Relaxed crystal structures

LaRu3C (Pm-3m), relaxed in r2SCAN+rVV10:
{"group": "Pm-3m", "cell": {"a": 4.198}, "sites": [["La", "1a", 0, 0, 0], ["Ru", "3c", 0, 0.5, 0.5], ["C", "1b", 0.5, 0.5, 0.5]]}

TaRu3C (Pm-3m), relaxed in r2SCAN+rVV10:
{"group": "Pm-3m", "cell": {"a": 4.016}, "sites": [["Ta", "1a", 0, 0, 0], ["Ru", "3c", 0, 0.5, 0.5], ["C", "1b", 0.5, 0.5, 0.5]]}

TaRu3C (Pm-3m), relaxed in revTPSS:
{"group": "Pm-3m", "cell": {"a": 4.011}, "sites": [["Ta", "1a", 0, 0, 0], ["Ru", "3c", 0, 0.5, 0.5], ["C", "1b", 0.5, 0.5, 0.5]]}

YIr3B (Pm-3m), relaxed in r2SCAN+rVV10:
{"group": "Pm-3m", "cell": {"a": 4.187}, "sites": [["Y", "1a", 0, 0, 0], ["Ir", "3c", 0, 0.5, 0.5], ["B", "1b", 0.5, 0.5, 0.5]]}

PaRu3C (Pm-3m), relaxed in r2SCAN+rVV10:
{"group": "Pm-3m", "cell": {"a": 4.144}, "sites": [["Pa", "1a", 0, 0, 0], ["Ru", "3c", 0, 0.5, 0.5], ["C", "1b", 0.5, 0.5, 0.5]]}

ThTc3C (Pm-3m), relaxed in r2SCAN+rVV10:
{"group": "Pm-3m", "cell": {"a": 4.233}, "sites": [["Th", "1a", 0, 0, 0], ["Tc", "3c", 0, 0.5, 0.5], ["C", "1b", 0.5, 0.5, 0.5]]}

PaOs3B (Pm-3m), relaxed in r2SCAN+rVV10:
{"group": "Pm-3m", "cell": {"a": 4.196}, "sites": [["Pa", "1a", 0, 0, 0], ["Os", "3c", 0, 0.5, 0.5], ["B", "1b", 0.5, 0.5, 0.5]]}

PaOs3B (P-6m2), relaxed in r2SCAN+rVV10:
{"group": "P-6m2", "cell": {"a": 5.347, "c": 3.024}, "sites": [["Pa", "1a", 0, 0, 0], ["Os", "3k", 0.5068, 0.4932, 0.5], ["B", "1c", "1/3", "2/3", 0]]}

PaOs3B (P63/mmc), relaxed in r2SCAN+rVV10:
{"group": "P6_3/mmc", "cell": {"a": 5.907, "c": 14.685}, "sites": [["Pa", "2b", 0, 0, 0.25], ["Pa", "4f", "1/3", "2/3", 0.0813], ["B", "2a", 0, 0, 0], ["B", "4f", "1/3", "2/3", 0.8321], ["Os", "6h", 0.4982, -0.0036, 0.25], ["Os", "12k", 0.8334, 0.6668, 0.0829]]}
